Relaxed structures from a DFT study of SiH4 adsorbed on Ru(0001) precovered with 2.5 acac per nm²

They can include metastable forms and reference structures, such as a clean host or a free molecule. Learned potentials proposed many of the starting structures, and made any amorphous part.

A slab (C20H32O8Ru100Si), relaxed in rev-vdW-DF2 with the first 50 atoms held:
161
Lattice="13.5531 0 0 -6.7765 11.7373 0 0 0 27.5" pbc="T T F"
Ru 0 1.565 6
Ru 2.711 1.565 6
Ru 5.421 1.565 6
Ru 8.132 1.565 6
Ru 10.842 1.565 6
Ru -1.355 3.912 6
Ru 1.355 3.912 6
Ru 4.066 3.912 6
Ru 6.777 3.912 6
Ru 9.487 3.912 6
Ru -2.711 6.26 6
Ru 0 6.26 6
Ru 2.711 6.26 6
Ru 5.421 6.26 6
Ru 8.132 6.26 6
Ru -4.066 8.607 6
Ru -1.355 8.607 6
Ru 1.355 8.607 6
Ru 4.066 8.607 6
Ru 6.776 8.607 6
Ru -5.421 10.955 6
Ru -2.711 10.955 6
Ru 0 10.955 6
Ru 2.711 10.955 6
Ru 5.421 10.955 6
Ru 1.355 0.782 8.138
Ru 4.066 0.782 8.138
Ru 6.777 0.782 8.138
Ru 9.487 0.782 8.138
Ru 12.198 0.782 8.138
Ru 0 3.13 8.138
Ru 2.711 3.13 8.138
Ru 5.421 3.13 8.138
Ru 8.132 3.13 8.138
Ru 10.843 3.13 8.138
Ru -1.355 5.477 8.138
Ru 1.355 5.477 8.138
Ru 4.066 5.477 8.138
Ru 6.777 5.477 8.138
Ru 9.487 5.477 8.138
Ru -2.711 7.825 8.138
Ru 0 7.825 8.138
Ru 2.711 7.825 8.138
Ru 5.421 7.825 8.138
Ru 8.132 7.825 8.138
Ru -4.066 10.172 8.138
Ru -1.355 10.172 8.138
Ru 1.355 10.172 8.138
Ru 4.066 10.172 8.138
Ru 6.777 10.172 8.138
Ru 8.133 6.259 10.246
Ru 0.003 1.553 10.281
Ru 2.718 1.552 10.272
Ru 5.423 1.556 10.268
Ru 8.137 1.572 10.294
Ru 10.842 1.558 10.279
Ru -1.356 3.907 10.272
Ru 1.346 3.907 10.252
Ru 4.069 3.909 10.267
Ru 6.776 3.913 10.287
Ru 9.475 3.902 10.279
Ru -2.705 6.254 10.283
Ru -0.013 6.261 10.256
Ru 2.726 6.258 10.262
Ru 5.427 6.269 10.274
Ru -4.068 8.602 10.28
Ru -1.371 8.609 10.257
Ru 1.356 8.596 10.268
Ru 4.064 8.611 10.329
Ru 6.767 8.596 10.274
Ru 5.411 10.949 10.277
Ru -5.417 10.952 10.262
Ru -2.705 10.95 10.272
Ru -0.009 10.951 10.273
Ru 2.718 10.953 10.287
Ru 1.368 0.738 12.303
Ru 6.778 0.756 12.313
Ru 0 3.13 12.336
Ru 2.71 3.136 12.339
Ru 5.387 3.083 12.333
Ru 10.823 3.144 12.322
Ru 1.359 5.474 12.309
Ru 4.064 5.47 12.303
Ru 9.508 5.494 12.302
Ru -2.723 7.842 12.322
Ru 0.021 7.85 12.331
Ru 8.153 7.851 12.314
Ru -4.063 10.126 12.325
Ru -1.365 10.126 12.314
Ru 6.829 10.14 12.312
Ru 1.324 10.167 12.342
Ru 9.493 0.789 12.359
Ru 12.223 0.779 12.35
Ru 8.129 3.188 12.395
Ru -1.358 5.472 12.416
Ru 6.763 5.47 12.429
Ru 2.644 7.783 12.362
Ru 5.432 7.8 12.399
Ru 4.087 10.17 12.424
Ru 4.065 0.709 12.459
O 1.051 7.438 14.093
O 5.243 2.613 14.324
O -0.108 3.339 14.339
C 0.898 6.056 14.336
H 0.902 10.151 14.283
O 9.554 0.563 14.411
O 12.445 0.603 14.445
C 4.97 1.305 14.4
O 2.544 2.941 14.421
O 8.168 3.906 14.367
C 7.632 5.135 14.437
C 6.154 5.283 14.501
C -0.546 5.689 14.496
O 5.439 7.568 14.538
C 2.976 11.002 14.501
H 7.054 0.692 14.614
C 3.585 0.826 14.602
C -0.961 4.328 14.576
C 4.275 10.391 14.642
H 10.792 3.093 14.712
H 5.682 4.355 14.844
H 9.489 6.234 14.78
C 5.5 11.122 14.81
C 2.638 1.832 15.017
H -1.181 6.432 15.002
C 1.814 10.166 14.967
C 6.062 0.528 15.095
C 5.594 6.467 15.135
H 4.281 9.381 15.054
H -0.934 11.19 15.148
H -3.267 11.599 15.111
H 2.863 5.861 15.193
C 8.47 6.149 15.195
H 8.021 7.155 15.165
H 2.077 9.124 15.171
H -5.971 10.682 15.162
C -2.215 3.882 15.277
H 10.647 4.699 15.494
C 1.818 5.639 15.46
C 6.601 10.492 15.626
H 1.731 4.567 15.657
H 6.451 9.413 15.754
H 1.393 10.644 15.869
H 0.745 1.648 15.958
H 6.178 0.94 16.116
H -1.914 3.39 16.221
H 8.559 5.821 16.249
C 1.807 1.65 16.255
H 1.557 6.212 16.372
C 5.212 6.391 16.587
H 6.597 10.983 16.615
H 2.056 0.728 16.794
H 4.7 5.442 16.802
H 1.957 2.518 16.916
H 4.576 7.237 16.877
H 6.132 6.405 17.198
H 7.625 8.414 18.513
H 5.419 9.333 18.954
H -6.157 10.718 19.254
Si 6.846 9.34 19.384
H 6.945 8.893 20.801
